Relaxed structures: amorphous SiO2/HfO2 with an oxide layer of 75% Sm and 25% Dy

Each slab has the added oxide between SiO2 below and HfO2 above. Learned potentials melted, quenched and relaxed it. DFT then relaxed only its middle, for up to 12 steps.

A slab (Dy2Hf24O108Si24Sm6), relaxed in r2SCAN:
164
Lattice="10.5 0 0 0 10.5 0 0 0 29" pbc="T T F"
O 8.038 7.598 5.092
O 9.515 9.741 5.115
O 1.297 8.131 5.178
O 1.598 0.231 5.342
O 1.614 5.299 5.295
O 8.597 4.931 5.478
O 2.584 2.646 5.592
O 6.602 9.758 5.571
Si 8.099 9.102 5.722
Si 0.568 9.525 5.675
Si 1.216 6.733 6.019
O 4.185 0.449 6.053
O 0.085 3.268 6.09
Si 1.607 3.85 6.1
Si 8.619 6.443 6.056
Si 2.69 1.112 6.175
O 10.165 6.702 6.458
Si 9.147 3.828 6.553
O 7.977 2.748 6.719
Si 5.559 10.349 6.711
O 8.351 9.051 7.334
O 0.426 9.484 7.302
O 7.773 6.522 7.429
O 2.138 6.81 7.354
O 6.371 1.012 7.458
O 2.039 4.202 7.618
O 2.243 1.185 7.744
O 9.152 0.88 7.919
Si 7.746 1.691 7.915
O 5.19 9.317 7.943
O 9.245 4.48 8.062
Si 9.56 9.828 8.089
Si 2.451 5.575 8.366
Si 8.066 5.465 8.609
O 4.051 5.562 8.612
O 6.657 4.666 8.689
Si 2.497 0.754 9.305
Si 5.092 9.924 9.446
O 4.201 0.759 9.514
O 7.584 2.117 9.477
Si 5.372 5.34 9.47
O 9.606 9.089 9.515
O 1.486 5.458 9.641
O 2.229 9.634 9.618
O 8.588 6.46 9.852
O 5.851 6.831 9.892
O 6.514 9.421 10.139
O 1.604 1.645 10.234
Si 9.343 7.808 10.479
O 5.001 4.437 10.708
O 4.381 8.919 10.661
O 2.751 7.201 10.947
Si 5.872 8.073 10.876
Si 2.688 8.814 10.947
O 0.243 7.302 11.048
Si 7.686 2.033 11.105
Si 1.45 6.239 11.065
O 8.087 0.546 11.616
O 6.177 2.334 11.704
Sm 0.84 3.064 11.801
O 8.724 3.06 11.807
O 8.651 8.485 11.788
Si 4.873 3.367 11.904
O 3.383 2.82 12.073
O 1.383 5.186 12.222
O 6.225 7.557 12.322
O 2.198 9.388 12.311
Si 8.481 9.871 12.656
O 5.23 4.081 13.318
O 9.71 10.323 13.603
O 7.237 9.521 13.691
Sm 7.391 3.614 13.815
Si 6.479 8.066 13.877
O 0.946 3.074 13.974
Dy 1.387 9.83 14.223
O 4.916 8.184 14.322
Sm 3.239 3.261 14.383
O 2.698 0.928 14.563
O 7.33 7.144 14.86
O 8.857 4.718 15.018
O 7.427 2.079 15.294
O 4.684 2.29 15.811
Dy 0.391 4.065 15.782
Si 4.329 8.61 15.765
O 2.785 9.053 15.801
Sm 8.922 0.621 15.873
O 2.874 5.052 15.869
O 6.096 4.911 16.134
O 0.167 9.596 16.207
O 5.128 9.966 16.206
Hf 3.465 0.885 16.375
Hf 7.96 5.846 16.403
O 2.094 2.403 16.694
O 10.02 2.311 16.808
O 10.063 5.916 16.934
O 4.728 7.524 16.905
Hf 4.404 5.453 16.995
Sm 6.28 2.57 17.312
O 7.668 0.57 17.876
O 7.872 4.296 17.865
O 7.561 7.389 17.898
Hf 0.896 9.232 17.964
O 2.271 0.29 18.086
O 2.061 7.52 18.132
Sm 6.163 9.287 18.118
O 4.39 3.729 18.215
Hf 0.877 2.061 18.272
O 4.812 0.936 18.432
O 1.406 4.184 18.454
Hf 0.607 6.1 18.57
O 10.32 0.252 18.819
O 10.144 7.981 18.94
O 4.204 5.971 19.062
O 9.763 2.566 19.597
Hf 3.098 4.177 19.624
Hf 3.468 0.356 19.746
Hf 8.58 0.788 19.684
Hf 8.374 4.077 19.74
Hf 8.392 7.369 19.724
O 4.594 9.087 19.704
Hf 3.283 7.574 19.771
O 9.676 5.658 19.851
O 2.367 2.222 20.054
O 7.612 9.331 20.099
O 7.242 2.329 20.16
O 2.052 9.303 20.2
O 7.197 5.782 20.282
O 2.003 5.894 20.28
O 3.246 0.558 21.86
O 8.497 0.557 21.864
O 3.244 4.058 21.862
O 8.496 4.057 21.866
O 3.246 7.557 21.859
O 8.498 7.556 21.865
O 0.718 0.557 22.053
O 5.968 0.557 22.057
O 0.716 4.058 22.057
O 5.966 4.055 22.056
O 0.717 7.558 22.056
O 5.97 7.556 22.056
Hf 1.832 2.309 22.344
Hf 7.084 2.308 22.349
Hf 1.832 5.809 22.343
Hf 7.083 5.805 22.347
Hf 1.833 9.307 22.341
Hf 7.084 9.307 22.346
Hf 4.496 0.555 23.446
Hf 9.749 0.556 23.448
Hf 4.495 4.055 23.447
Hf 4.497 7.556 23.444
Hf 9.747 7.557 23.449
Hf 9.746 4.056 23.451
O 3.201 2.309 23.819
O 8.453 2.309 23.824
O 3.2 5.812 23.817
O 8.451 5.808 23.823
O 3.202 9.31 23.816
O 8.452 9.31 23.822
O 0.394 2.305 23.87
O 5.643 2.306 23.874
O 0.394 5.808 23.871
O 5.641 5.805 23.869
O 0.395 9.307 23.869
O 5.643 9.305 23.869

A slab (Dy2Hf24O108Si24Sm6), relaxed in r2SCAN:
164
Lattice="10.5 0 0 0 10.5 0 0 0 29" pbc="T T F"
O 6.117 7.909 5.135
O 3.55 8.438 5.074
O 8.722 7.001 5.306
O 0.806 8.001 5.268
O 2.307 5.9 5.515
O 5.354 0.035 5.733
Si 2.321 7.546 5.696
O 6.654 5.325 5.776
Si 4.986 8.916 5.76
Si 7.18 6.887 5.866
O 6.625 2.439 6.137
Si 10.06 7.42 6.172
O 7.717 10.283 6.601
Si 6.469 0.862 6.657
O 0.992 3.598 6.709
Si 6.401 3.985 6.718
Si 1.484 5.181 6.763
O 0.138 6.085 6.933
O 9.618 8.591 7.224
O 4.889 4.062 7.288
O 2.421 7.739 7.31
O 7.299 7.582 7.351
O 4.834 8.659 7.366
Si 8.091 9.01 7.589
O 7.447 4.266 7.918
Si 1.266 2.675 8.043
O 2.571 5.163 7.989
O 0.709 1.144 8.156
O 2.889 2.609 8.235
Si 3.432 8.661 8.161
O 2.777 10.134 8.153
O 6.251 1.048 8.282
Si 3.678 4.028 8.355
Si 1.553 0.093 9.075
O 7.8 9.472 9.083
O 0.723 3.445 9.367
Si 6.816 0.176 9.546
Si 7.56 4.755 9.497
O 3.144 8.006 9.622
O 8.795 5.766 9.71
O 0.814 9.282 9.681
O 4.032 4.332 9.908
O 0.634 6.7 9.859
O 6.259 5.44 10.245
Si 1.593 7.933 10.195
O 5.49 10.027 10.207
O 2.197 0.815 10.349
O 7.935 3.426 10.278
O 7.704 0.957 10.616
Si 9.951 6.081 10.81
Si 0.608 3.294 10.969
Si 4.869 5.125 11.062
O 10.011 2.144 11.284
Si 8.369 2.275 11.298
O 0.116 4.732 11.522
O 4.141 6.446 11.731
Si 2.647 1.31 11.786
O 2.001 2.87 11.8
O 1.823 7.8 11.801
Si 5.092 10.136 11.771
O 4.28 1.094 11.959
O 9.447 6.987 12.027
O 4.027 9.031 12.164
O 5.032 4.166 12.358
Si 3.309 7.645 12.484
O 6.373 10.016 12.712
O 7.87 2.51 12.764
O 1.92 0.67 13.052
Sm 8.388 8.233 13.566
Si 4.516 4.325 13.931
Sm 6.447 1.396 13.987
O 2.929 4.706 14.038
O 2.904 7.661 14.054
Sm 1.789 2.66 14.438
O 4.583 2.796 14.539
Dy 1.293 6.178 14.605
O 5.467 5.378 14.675
O 8.12 10.094 14.776
Sm 1.612 9.83 14.871
O 10.347 8.025 15.069
O 10.466 0.927 15.198
O 0.439 4.278 15.175
O 7.205 7.532 15.201
O 8.081 2.015 15.52
Si 8.961 0.666 15.692
O 2.616 1.085 15.725
O 5.691 0.184 15.853
Sm 9.19 3.719 16.448
Hf 6.25 6.044 16.391
Hf 6.851 9.205 16.51
Sm 4.403 1.813 16.731
O 1.564 6.6 16.735
O 5.311 7.841 16.823
O 5.669 4.032 17.025
O 8.096 5.493 16.956
O 8.774 10.446 17.144
Hf 10.363 7.919 17.235
O 1.443 9.297 17.177
O 8.321 7.997 17.65
Dy 3.356 8.146 17.734
O 2.763 3.46 17.795
O 8.043 2.714 18.18
Hf 1.54 5.07 18.265
O 3.614 10.33 18.288
O 0.024 3.668 18.37
O 6.545 9.997 18.472
O 3.392 6.171 18.563
O 10.283 6.324 18.559
O 6.346 6.039 18.671
Hf 6.415 3.734 18.786
O 5.105 1.999 19.016
O 10.255 8.967 19.014
Hf 8.332 6.529 19.181
Hf 1.435 10.142 19.171
Hf 8.528 10 19.287
O 10.245 0.924 19.467
O 4.827 8.33 19.638
Hf 9.319 2.666 19.673
Hf 3.399 3.014 19.66
Hf 4.997 10.284 19.678
Hf 4.753 6.373 19.923
O 7.96 4.603 20.032
O 2.215 8.556 19.968
O 2.442 1.279 20.113
O 4.941 4.364 20.071
O 2.118 4.582 20.128
O 7.771 8.214 20.15
O 7.731 1.21 20.178
O 3.682 2.984 21.735
O 8.932 2.982 21.733
O 3.683 6.473 21.733
O 8.932 6.478 21.732
O 3.686 9.974 21.729
O 8.938 9.976 21.732
O 1.153 2.977 21.924
O 6.403 2.978 21.927
O 1.154 6.476 21.924
O 6.404 6.476 21.929
O 1.158 9.977 21.931
O 6.409 9.975 21.921
Hf 2.269 1.228 22.213
Hf 7.521 1.228 22.209
Hf 2.273 4.728 22.215
Hf 7.522 4.727 22.215
Hf 2.273 8.225 22.211
Hf 7.524 8.226 22.215
Hf 4.935 2.977 23.32
Hf 10.184 2.977 23.318
Hf 4.935 6.475 23.321
Hf 10.186 6.476 23.318
Hf 4.938 9.974 23.313
Hf 10.185 9.976 23.32
O 0.829 1.228 23.742
O 3.638 1.229 23.684
O 6.079 1.224 23.734
O 8.886 1.23 23.686
O 0.833 4.724 23.741
O 3.639 4.734 23.694
O 6.083 4.723 23.745
O 8.89 4.734 23.691
O 0.835 8.224 23.741
O 3.642 8.227 23.683
O 6.085 8.228 23.741
O 8.892 8.229 23.69

A slab (Dy2Hf24O108Si24Sm6), relaxed in r2SCAN:
164
Lattice="10.5 0 0 0 10.5 0 0 0 29" pbc="T T F"
O 10.174 3.996 5.068
O 0.719 6.55 5.136
O 10.313 9.225 5.229
O 7.575 3.194 5.37
O 2.319 4.42 5.447
O 6.128 1.006 5.546
O 9.475 1.37 5.459
O 4.923 3.544 5.721
Si 0.816 5 5.7
Si 9.132 2.937 5.777
Si 0.765 8.012 5.84
O 2.261 8.677 5.9
Si 6.217 2.586 6.047
O 4.152 6.164 5.989
Si 10.264 0.127 6.113
O 5.412 8.695 6.123
Si 3.755 4.588 6.219
O 3.888 0.28 6.299
O 1.303 0.606 6.329
Si 5.433 10.312 6.44
Si 2.505 10.096 6.702
Si 4.936 7.294 6.865
O 0.504 5.069 7.298
O 6.242 6.45 7.312
O 9.269 3.171 7.381
O 0.287 7.834 7.384
O 9.679 10.195 7.576
O 6.409 2.52 7.672
O 8.171 8.088 7.734
O 3.454 4.271 7.783
O 6.099 10.469 7.923
Si 9.619 8.668 8.134
Si 9.75 4.507 8.166
O 4.032 7.667 8.169
O 8.523 5.543 8.292
Si 7.463 6.754 8.305
O 2.544 9.824 8.294
Si 6.594 1.3 8.734
O 8.133 1.024 9.184
Si 3.224 4.146 9.337
Si 3.383 8.812 9.307
O 10.333 4.018 9.572
O 2.276 2.824 9.675
O 9.804 8.467 9.711
O 6.924 6.89 9.803
O 5.765 1.807 9.995
O 4.669 4.281 10.066
O 2.345 5.311 10.078
O 4.424 9.758 10.149
Si 0.805 3.019 10.358
Si 8.936 1.09 10.579
O 10.464 1.648 10.587
O 2.442 8.232 10.578
O 8.218 4.941 11.167
Si 7.407 6.302 11.262
Si 9.362 8.669 11.258
O 8.013 2.171 11.405
O 8.844 10.204 11.367
Si 6.398 1.925 11.469
Si 4.987 4.613 11.623
Si 2.092 5.094 11.675
O 1.042 3.798 11.823
O 8.261 7.623 11.802
Si 4.638 10.121 11.766
O 5.924 5.877 11.931
O 6.092 0.475 12.091
Si 1.729 8.018 12.076
O 0.233 8.652 12.11
O 5.649 3.198 12.187
O 1.426 6.403 12.261
O 3.536 4.769 12.371
O 3.662 0.66 12.523
O 4.844 8.7 12.472
Dy 8.806 3.846 12.932
O 2.347 8.423 13.532
O 8.33 5.561 13.799
O 7.432 2.379 14.004
Sm 4.934 1.805 14.144
Hf 4.419 8.476 14.408
O 6.098 7.603 14.916
O 5.048 10.221 15.115
O 3.435 2.847 15.299
Sm 7.382 5.817 15.653
Sm 1.154 8.387 15.748
O 6.153 3.878 15.792
O 8.427 0.601 15.941
Dy 1.645 1.96 16.012
Hf 7.648 2.48 15.993
O 3.371 7.665 15.982
Sm 7.139 9.337 15.961
O 0.925 10.478 16.031
O 9.125 3.805 16.099
O 9.261 7.615 16.099
Sm 4.504 3.865 17.288
O 5.846 1.708 17.43
O 5.628 6.025 17.556
O 0.458 2.454 17.713
O 5.591 9.165 17.735
O 3.016 1.875 17.772
O 3.032 5.639 17.834
Sm 9.64 0.354 17.919
O 8.174 5.609 17.913
O 8.338 2.307 18.049
Hf 4.154 7.375 17.954
O 8.148 9.062 17.974
O 3.083 9.316 17.954
Hf 9.356 7.341 18.075
Hf 4.442 0.37 18.191
O 0.424 8.62 18.192
Hf 9.58 3.994 18.271
O 0.24 5.839 18.253
O 5.823 3.852 19.24
Hf 1.748 2.192 19.435
Hf 6.742 5.659 19.394
Hf 6.932 2.125 19.458
Hf 1.858 5.442 19.456
Hf 6.838 9.123 19.508
Hf 1.831 9.329 19.486
O 0.665 0.473 19.567
O 5.726 0.408 19.718
O 0.531 3.842 19.738
O 5.62 7.417 19.661
O 2.773 7.383 19.788
O 3.151 0.449 19.927
O 8.241 0.379 19.905
O 3.059 3.835 19.883
O 8.287 3.962 19.931
O 8.27 7.381 19.895
O 1.876 2.156 21.564
O 7.127 2.158 21.568
O 1.868 5.642 21.567
O 7.118 5.642 21.569
O 1.875 9.146 21.566
O 7.127 9.146 21.567
O 9.65 2.148 21.759
O 4.401 2.151 21.761
O 9.644 5.644 21.763
O 4.394 5.65 21.768
O 4.397 9.147 21.762
O 9.651 9.143 21.755
Hf 8.537 0.395 22.049
Hf 3.286 0.4 22.05
Hf 3.28 3.899 22.053
Hf 8.527 3.895 22.054
Hf 3.28 7.397 22.054
Hf 8.532 7.393 22.051
Hf 0.618 2.147 23.146
Hf 0.617 9.143 23.146
Hf 5.867 9.147 23.148
Hf 5.869 2.15 23.151
Hf 0.613 5.643 23.15
Hf 5.864 5.648 23.154
O 1.909 0.399 23.515
O 7.16 0.4 23.515
O 1.904 3.896 23.524
O 7.154 3.898 23.529
O 1.905 7.395 23.521
O 7.157 7.395 23.519
O 4.72 0.399 23.576
O 9.97 0.393 23.573
O 4.713 3.898 23.583
O 9.963 3.894 23.58
O 4.716 7.402 23.584
O 9.966 7.396 23.579

A slab (Dy2Hf24O108Si24Sm6), relaxed in r2SCAN:
164
Lattice="10.5 0 0 0 10.5 0 0 0 30" pbc="T T F"
O 3.506 0.895 5.433
O 6.03 0.002 5.56
O 0.724 1.404 5.583
O 8.492 1.073 5.661
O 3.828 8.836 5.872
Si 4.524 10.298 6.096
Si 2.151 1.126 6.316
Si 9.848 1.529 6.44
O 1.508 7.546 6.433
Si 7.138 0.727 6.506
O 4.62 3.964 6.545
O 7.426 4.479 6.489
O 1.972 4.996 6.642
O 9.909 5.659 6.723
O 9.697 3.078 6.847
Si 2.565 8.672 6.916
O 1.912 10.171 7.038
O 6.497 2.115 7.076
Si 6.124 3.7 7.148
Si 0.924 6.165 7.107
O 2.488 2.455 7.212
Si 3.104 3.962 7.212
Si 8.919 4.444 7.195
O 4.598 0.019 7.734
O 7.571 10.186 7.689
O 9.974 0.565 7.753
O 3.237 8.404 8.39
Si 8.942 10.105 8.572
O 6.092 4.233 8.691
O 3.309 4.565 8.677
O 0.801 6.593 8.676
O 8.658 4.427 8.813
O 9.435 8.549 8.806
Si 4.135 9.627 9.019
Si 4.665 4.182 9.602
Si 10.252 7.426 9.602
O 5.6 9.144 9.66
O 8.214 10.479 9.992
O 3.512 0.16 10.08
O 4.402 2.682 10.187
O 9.135 6.477 10.245
Si 8.794 4.859 10.358
Si 6.737 9.961 10.536
O 4.926 5.19 10.85
O 0.585 8.112 10.827
Si 4.395 1.256 10.946
O 5.943 0.765 11.067
O 9.989 4.224 11.171
O 7.419 4.628 11.193
O 7.179 8.943 11.733
Si 6.055 4.915 12.001
Si 0.643 8.879 12.278
O 1.6 10.16 12.27
O 3.75 1.204 12.418
O 2.362 4.413 12.377
Sm 0.523 5.573 12.527
O 9.629 9.391 12.708
O 8.792 6.902 12.806
Si 8.296 8.502 12.778
O 5.574 3.709 12.961
O 6.332 6.123 13.066
Si 2.436 0.689 13.234
O 1.138 7.743 13.298
O 1.563 2.02 13.483
Si 2.12 3.538 13.689
Si 7.629 6.519 13.951
O 7.467 8.215 14.211
O 0.85 4.294 14.414
Si 5.098 3.486 14.507
O 3.463 3.488 14.629
O 2.737 10.493 14.652
O 5.644 2.011 14.885
O 8.177 5.73 15.186
Sm 2.359 8.18 15.232
O 4.465 7.788 15.486
O 5.611 4.594 15.57
O 7.626 0.571 15.936
Dy 6.537 8.811 16.232
Si 6.249 1.35 16.253
O 2.045 6.231 16.32
O 5.264 0.109 16.678
Sm 0.631 4.472 16.68
Sm 4.172 5.963 16.816
Sm 3.08 0.629 16.923
Dy 7.432 4.668 17.017
O 8.691 8.699 17.131
Sm 9.49 0.259 17.208
O 1.938 2.732 17.193
O 9.115 3.372 17.225
O 1.845 9.271 17.154
O 6.106 2.554 17.349
O 5.909 7.252 17.597
O 8.044 6.15 18.615
O 8.069 1.061 18.735
O 0.303 6.933 18.843
O 0.267 1.595 18.929
O 3.83 4.279 18.872
O 3.559 6.972 18.89
O 3.703 1.672 18.952
O 0.043 9.482 19.011
O 3.764 9.535 18.953
O 0.369 4.194 19.064
Hf 8.985 7.989 19.063
Hf 1.876 8.256 19.105
O 7.221 3.839 19.198
O 7.131 9.054 19.193
Hf 1.982 2.84 19.297
Hf 9.111 2.837 19.313
Hf 5.375 2.904 19.294
Hf 5.305 8.145 19.315
Hf 7.406 0.147 20.497
O 5.668 1.333 20.487
Hf 3.699 5.548 20.523
Hf 7.415 5.468 20.498
Hf 0.273 5.643 20.54
O 5.611 6.564 20.5
Hf 0.205 0.277 20.589
Hf 3.776 0.271 20.557
O 1.998 1.403 20.768
O 1.983 6.709 20.75
O 9.019 6.722 20.825
O 9.048 1.474 20.933
O 2.113 4.144 20.946
O 1.984 9.379 20.865
O 5.386 4.087 20.984
O 9.074 4.16 20.951
O 5.387 9.375 21.031
O 9.013 9.37 20.969
O 0.268 0.024 22.647
O 0.27 5.273 22.643
O 3.755 5.274 22.644
O 7.259 5.272 22.639
O 3.763 0.022 22.651
O 7.267 0.023 22.653
O 0.269 2.746 22.846
O 3.766 2.746 22.844
O 7.271 2.747 22.841
O 0.263 7.998 22.839
O 3.762 7.997 22.845
O 7.264 7.997 22.836
Hf 2.017 3.864 23.132
Hf 5.516 3.863 23.125
Hf 9.02 3.861 23.128
Hf 2.012 9.114 23.132
Hf 5.514 9.114 23.135
Hf 9.015 9.114 23.131
Hf 0.269 1.275 24.235
Hf 3.768 1.277 24.235
Hf 7.269 1.28 24.235
Hf 0.263 6.528 24.229
Hf 3.76 6.525 24.229
Hf 7.261 6.527 24.224
O 2.013 5.234 24.605
O 5.51 5.234 24.594
O 9.013 5.236 24.595
O 2.015 10.483 24.607
O 5.517 10.484 24.608
O 9.022 10.484 24.605
O 2.019 2.426 24.662
O 5.52 2.426 24.655
O 9.018 2.427 24.662
O 2.009 7.677 24.659
O 5.514 7.674 24.657
O 9.01 7.676 24.656

A slab (Dy2Hf24O108Si24Sm6), relaxed in r2SCAN:
164
Lattice="10.5 0 0 0 10.5 0 0 0 29" pbc="T T F"
O 3.889 1.062 5.238
O 4.682 3.587 5.154
O 5.248 6.187 5.232
O 7.399 4.626 5.266
O 4.439 8.883 5.328
O 2.062 2.992 5.591
Si 5.783 4.693 5.649
O 0.279 1.008 5.671
O 9.86 3.636 5.842
Si 3.622 2.554 5.877
O 8.658 9.953 5.927
O 9.553 6.292 6
Si 5.192 7.603 6.026
Si 4.602 10.347 6.036
O 6.201 0.14 6.203
Si 0.587 2.57 6.163
Si 8.778 4.847 6.167
O 6.732 8.081 6.303
O 0.325 8.695 6.438
Si 10.162 10.208 6.468
Si 7.301 9.563 6.706
Si 10.303 7.266 7.092
O 5.727 4.439 7.242
O 4.367 7.405 7.397
O 3.867 2.398 7.497
O 4.069 10.345 7.581
O 8.222 4.952 7.713
O 1.017 6.368 7.708
O 0.714 2.523 7.779
O 10.142 0.188 8.022
O 9.318 7.638 8.336
O 7.586 9.566 8.309
Si 6.739 4.906 8.4
Si 4.22 1.172 8.523
Si 10.347 1.604 8.79
O 8.854 2.207 8.82
Si 4.479 6.776 8.87
O 5.884 6.033 9.116
Si 1.464 5.961 9.298
O 3.106 6.123 9.294
Si 8.523 8.664 9.277
O 5.558 1.333 9.392
O 6.884 3.797 9.57
O 3.063 0.958 9.698
O 4.779 8.077 9.833
Si 8.119 2.895 10.063
O 1.356 4.592 10.12
O 0.571 1.609 10.202
O 7.529 7.79 10.19
O 0.679 7.041 10.288
O 9.408 9.591 10.258
Si 6.093 8.274 10.755
Si 6.112 0.933 10.868
Si 1.932 1.013 10.862
O 9.176 3.707 10.906
O 7.556 1.684 11.002
O 6.249 9.855 11.035
O 1.29 10.129 11.504
Si 10.155 9.822 11.668
Si 0.181 6.852 11.835
O 2.411 1.873 12.149
O 5.902 7.436 12.104
O 5.483 1.472 12.242
Sm 2.264 4.325 12.207
O 9.444 5.867 12.165
Si 9.379 4.255 12.42
O 10.246 8.339 12.39
O 9.468 0.483 12.543
O 1.385 6.389 12.811
O 0.254 3.62 13.02
O 4.209 5.598 12.971
Si 4.62 7.182 13.044
O 3.509 8.302 12.97
O 8.14 3.76 13.317
Dy 7.529 1.773 13.551
Sm 4.078 1.34 13.946
Sm 0.462 1.387 14.071
Sm 1.663 8.296 14.208
O 3.182 3.405 14.344
O 7.282 9.209 14.428
O 5.321 7.227 14.577
O 2.349 0.096 14.701
O 10.492 9.72 14.721
Dy 4.903 4.733 14.859
O 5.913 2.6 14.951
Si 5.956 8.641 15.204
O 4.945 9.912 15.247
O 8.8 1.163 15.296
Hf 8.825 9.512 15.653
O 0.723 2.616 16.045
O 3.086 5.34 16
O 2.787 8.211 16.265
O 3.663 1.777 16.37
Hf 2.461 3.396 16.358
O 9.671 7.849 16.444
O 6.553 8.052 16.608
Hf 3.061 10.285 16.585
Sm 6.118 1.581 17.141
O 8.255 10.365 17.518
Sm 9.823 1.661 17.564
O 5.011 5.354 17.588
Hf 2.97 6.697 17.565
O 1.325 0.063 17.651
O 1.095 5.485 17.683
O 4.73 10.324 17.764
O 7.911 2.895 17.988
O 8.268 5.849 17.992
Hf 10.121 6.903 18.071
Hf 6.394 6.783 18.15
O 2.733 3.464 18.404
O 4.452 7.638 18.617
O 1.544 7.798 18.593
O 5.322 2.618 18.861
O 10.185 3.177 19.189
Hf 4.635 4.273 19.334
Hf 8.371 4.278 19.312
O 9.732 8.38 19.335
Hf 1.24 4.4 19.416
O 6.775 8.239 19.444
Hf 1.113 9.579 19.391
Hf 8.205 9.698 19.442
Hf 4.891 9.436 19.475
O 9.959 0.36 19.829
O 6.468 5.293 19.827
O 6.486 0.247 19.908
O 2.966 5.534 19.886
O 10.022 5.603 19.891
O 2.995 10.247 19.905
O 1.233 4.299 21.545
O 4.731 4.298 21.545
O 8.227 4.3 21.548
O 1.242 9.549 21.541
O 4.743 9.548 21.546
O 8.238 9.551 21.542
O 1.235 1.578 21.735
O 4.736 1.577 21.742
O 8.235 1.581 21.739
O 1.236 6.827 21.739
O 4.738 6.828 21.741
O 8.237 6.828 21.74
Hf 2.985 0.464 22.025
Hf 6.486 0.464 22.028
Hf 9.985 0.466 22.021
Hf 2.986 5.714 22.026
Hf 6.485 5.713 22.029
Hf 9.985 5.714 22.028
Hf 1.232 3.05 23.128
Hf 4.732 3.052 23.131
Hf 8.232 3.05 23.132
Hf 1.239 8.302 23.127
Hf 4.74 8.301 23.132
Hf 8.239 8.301 23.129
O 2.981 4.349 23.503
O 6.476 4.346 23.506
O 9.978 4.346 23.502
O 2.99 9.6 23.503
O 6.491 9.597 23.504
O 9.988 9.597 23.494
O 2.98 1.906 23.551
O 6.484 1.903 23.556
O 9.985 1.903 23.552
O 2.988 7.158 23.551
O 6.49 7.154 23.556
O 9.989 7.155 23.555

A slab (Dy2Hf24O108Si24Sm6), relaxed in r2SCAN:
164
Lattice="10.5 0 0 0 10.5 0 0 0 29" pbc="T T F"
O 6.337 0.711 5.14
O 6.951 3.549 5.07
O 4.456 2.57 5.441
O 8.089 6.135 5.396
O 9.718 8.455 5.453
Si 6.037 2.273 5.582
O 7.079 8.586 5.622
O 1.895 8.942 5.604
O 0.237 0.528 5.747
Si 7.242 4.876 6.043
Si 8.378 7.651 5.988
Si 0.393 9.435 6.046
O 2.039 2.406 6.077
O 3.613 6.975 6.132
O 4.548 9.423 6.112
Si 6.135 9.835 6.061
O 5.799 5.492 6.436
Si 3.227 8.515 6.459
O 9.952 2.892 6.568
Si 0.662 1.818 6.653
Si 3.451 2.865 6.696
O 3.433 4.455 6.979
Si 4.321 5.8 7.002
O 6.229 2.314 7.179
O 8.01 4.345 7.387
O 8.595 7.397 7.575
O 6.647 10.227 7.559
O 0.296 9.447 7.659
Si 8.977 3.139 7.851
O 2.76 8.645 8.033
O 3.767 2.085 8.114
Si 6.831 1.205 8.18
O 0.946 1.65 8.264
O 8.358 1.677 8.282
O 4.397 6.359 8.499
Si 1.286 8.733 8.721
O 0.512 7.299 8.897
Si 9.38 7.49 9.084
O 9.796 3.429 9.201
O 5.867 1.268 9.5
Si 4.662 2.375 9.451
O 5.468 3.788 9.494
Si 0.187 2.123 9.616
Si 3.916 6.213 10.017
O 9.279 8.891 9.987
O 2.863 4.961 10.071
O 8.946 6.343 10.108
O 9.99 0.855 10.299
O 1.333 9.341 10.266
O 3.266 7.609 10.465
O 3.615 2.495 10.689
O 1.193 2.758 10.658
Si 2.484 3.656 10.941
Si 5.958 4.452 10.908
O 7.547 4.461 10.933
O 5.206 5.896 10.95
Si 10.231 9.877 10.917
Si 8.598 5.553 11.487
Si 2.436 8.515 11.525
O 9.842 4.72 12.138
O 5.513 3.572 12.164
O 3.179 9.74 12.163
O 1.971 4.303 12.358
O 0.04 9.899 12.447
O 1.677 7.543 12.521
O 7.848 6.508 12.556
Si 0.482 3.921 12.997
O 0.32 2.366 13.348
Sm 2.147 0.686 13.492
O 3.568 2.346 13.516
Si 4.655 3.502 13.526
O 4.143 5 13.911
Si 7.544 7.02 14.107
Sm 2.306 6.272 14.182
O 6.326 8.033 14.353
O 0.592 4.646 14.455
O 9.001 7.545 14.628
O 5.629 3.163 14.789
O 7.349 5.73 15.102
O 3.649 0.195 15.419
O 1.042 0.295 15.419
Sm 10.229 2.146 15.626
Sm 10.189 9.066 15.729
Sm 9.665 5.666 15.845
Dy 5.041 9.046 15.824
Sm 5.258 5.236 15.927
O 1.073 7.116 15.915
O 3.743 7.161 15.878
Hf 4.678 1.881 16.072
O 8.909 0.453 16.24
O 2.91 2.915 16.337
O 6.106 0.456 16.412
O 8.726 3.589 16.377
Dy 2.223 0.287 17.372
O 5.635 3.286 17.377
Hf 2.463 7.228 17.61
Hf 7.636 0.047 17.683
O 3.565 5.36 17.707
O 8.901 8.674 17.664
O 1.035 8.943 17.707
O 0.799 2.104 17.76
O 1.008 5.219 17.751
O 6.325 8.712 17.78
O 3.639 9.035 17.799
O 6.362 5.697 17.936
O 8.867 5.69 17.95
Hf 7.63 3.857 18.015
O 3.984 1.335 18.13
Hf 2.376 3.696 18.11
O 7.371 1.882 18.467
Hf 7.695 7.245 18.479
O 9.14 0.173 19.256
Hf 5.394 2.102 19.306
O 9.174 3.632 19.377
Hf 4.879 5.391 19.398
Hf 10.345 5.452 19.415
O 3.817 7.142 19.422
Hf 4.976 8.829 19.359
Hf 10.356 8.952 19.365
Hf 10.228 1.876 19.471
O 3.865 3.626 19.544
O 1.135 7.172 19.689
O 6.014 0.122 19.766
O 1.14 0.218 19.828
O 1.145 3.706 19.883
O 6.416 3.887 19.888
O 6.301 7.292 19.938
O 9.108 7.29 19.866
O 5.2 1.976 21.513
O 10.451 1.975 21.507
O 5.2 5.475 21.514
O 10.451 5.476 21.508
O 5.201 8.974 21.513
O 10.452 8.975 21.509
O 2.478 1.97 21.709
O 7.726 1.97 21.709
O 2.478 5.471 21.707
O 7.727 5.471 21.708
O 2.48 8.971 21.705
O 7.729 8.97 21.709
Hf 1.367 0.22 21.992
Hf 6.616 0.219 21.998
Hf 1.366 3.72 21.992
Hf 6.615 3.721 21.997
Hf 1.366 7.22 21.991
Hf 6.615 7.22 21.997
Hf 3.951 1.969 23.098
Hf 9.204 1.97 23.093
Hf 3.95 5.47 23.097
Hf 9.203 5.47 23.094
Hf 3.951 8.969 23.096
Hf 9.204 8.969 23.095
O 2.806 0.22 23.52
O 5.247 0.222 23.47
O 8.058 0.22 23.521
O 10.498 0.224 23.465
O 2.806 3.721 23.519
O 5.247 3.722 23.471
O 8.058 3.721 23.519
O 10.498 3.722 23.464
O -0.001 7.223 23.466
O 2.805 7.22 23.519
O 5.247 7.223 23.471
O 8.058 7.219 23.522
